Relaxed structures from a DFT study of the aqueous cleavage of the Zr-N bond of Zr(OH)3-NHZr(OH)3 (a cluster model of the oxidised surface of a nitride of Zr) by OH⁻; 3 further explicit waters, hydrolysis

They can include metastable forms and fragments. Learned potentials proposed many of the starting structures.

The reactants' complex (14 H, 1 N, 10 O and 2 Zr atoms, charge -1, singlet), relaxed in B3LYP-D4 in a continuum of water:
27
pbc="F F F"
O 3.623 0.814 -1.494
Zr 1.698 0.806 -0.846
O 0.335 2.232 -1.333
O 2.28 1.77 0.884
N 0.897 -0.741 0.504
Zr -1.19 -0.353 1.557
O -3.115 0.084 2.079
O -1.632 -2.065 0.392
O -0.282 1.391 2.077
O -0.735 -1.412 3.229
O -1.438 -1.284 -2.188
O -1.775 0.792 -0.432
O 1.17 -0.46 -2.405
H 3.826 0.396 -2.343
H 0.236 2.614 -2.217
H 2.916 1.506 1.561
H 0.845 -1.658 0.056
H -3.762 0.557 1.537
H -2.527 -2.411 0.527
H 1.526 -0.854 1.306
H -0.31 -1.022 4.005
H -0.486 -1.03 -2.303
H -1.476 -1.72 -1.295
H -1.116 1.467 -0.74
H -1.802 0.138 -1.176
H 1.683 -1.219 -2.715
H 0.609 1.662 1.775

The products' complex (14 H, 1 N, 10 O and 2 Zr atoms, charge -1, singlet), relaxed in B3LYP-D4 in a continuum of water:
27
pbc="F F F"
O -3.068 -2.657 -0.772
Zr -1.528 -1.408 -0.392
O -1.4 -0.135 1.18
O 0.248 -1.965 -1.113
N -1.088 -2.973 1.436
Zr 1.193 1.992 -0.597
O -0.538 2.378 0.429
O 2.265 3.57 -1.257
O 1.998 0.138 -1.065
O 2.232 1.901 1.206
O 1.031 -0.262 2.533
O 0.092 1.787 -2.354
O -1.962 0.006 -1.761
H -3.698 -3.01 -0.127
H -1.202 0.804 0.943
H 0.931 -1.245 -1.136
H -0.97 -3.939 1.117
H -1.246 2.88 0
H 2.083 3.958 -2.125
H -0.234 -2.725 1.944
H 3.17 1.68 1.29
H 1.48 0.502 2.101
H 0.153 -0.294 2.085
H -1.841 -2.989 2.129
H 0.467 1.486 -3.194
H -1.283 0.676 -2.016
H 2.714 -0.157 -0.483
